NaCa2TaO5 (Immm)

NaCa2TaO5 was built from RbSr2TaO5 (Immm; itself a constructed crystal) by replacing Sr by Ca, then replacing Rb by Na.

The DFT code relaxed the cell in r2SCAN, with the DFT code's soft PAW datasets, plane waves to 500 eV, Gaussian smearing of 0.02 eV. A copy was also relaxed with the hybrid HSE06 and PBEsol.

Computing times, on virtual CPUs of a shared AMD EPYC server
Method | k-points | One run
r2SCAN | 6×6×6 | 54 s on 1 CPU
PBEsol | 6×6×6 | 20 s on 1 CPU
r2SCAN+D3(BJ)-ATM | 6×6×6 | 26 s on 1 CPU
HSE06 | 4×4×4 | 70 s on 1 CPU
CAM-B3LYP | 4×4×4 | 80 s on 1 CPU
One run is the wall time to compute the 9-atom cell from scratch, at fixed geometry with those k-points, plus any analysis of its bands, orbitals and charges, which differs between methods. Semilocal runs correct the energies, forces and stresses of HSE06 and CAM-B3LYP for a coarse k-mesh, and a single run's time leaves them out.

A machine-learned potential finds that this structure, once disturbed, distorts and gains at least 31 meV per atom. The HSE06 k-mesh is coarse, which can put its gap about 0.05 eV off.

data_NaCa2TaO5
_symmetry_space_group_name_H-M 'Immm'
_symmetry_Int_Tables_number 71
_cell_length_a 3.918
_cell_length_b 5.833
_cell_length_c 11.042
_cell_angle_alpha 90
_cell_angle_beta 90
_cell_angle_gamma 90
loop_
_atom_site_label
_atom_site_fract_x
_atom_site_fract_y
_atom_site_fract_z
O1 0 0.5 0
O2 0 0.2286 0.3667
Na1 0 0 0
Ca1 0 0.5 0.2221
Ta1 0 0 0.5

Band gap (eV): r2SCAN gives 3.69, HSE06 gives 4.77, PBEsol gives 3.18
Formation energy (eV/atom): r2SCAN gives −2.983, HSE06 gives −2.809, PBEsol gives −2.805
Volume per atom (Å³): r2SCAN gives 14.02, HSE06 gives 14.04, PBEsol gives 13.90
Bulk modulus (GPa): HSE06 gives 119, PBEsol gives 117

In r2SCAN the gap is indirect; the valence edge is mainly O p; the conduction edge is mainly Ta d and O p. CAM-B3LYP typically makes a semiconductor's gap 2.5 eV too wide. The hybrid CAM-B3LYP in a DFT program disagrees on the band gap, giving 7.92 eV.

At 0 K, r2SCAN finds it unstable, with imaginary vibration at the zone centre (down to 103i cm⁻¹).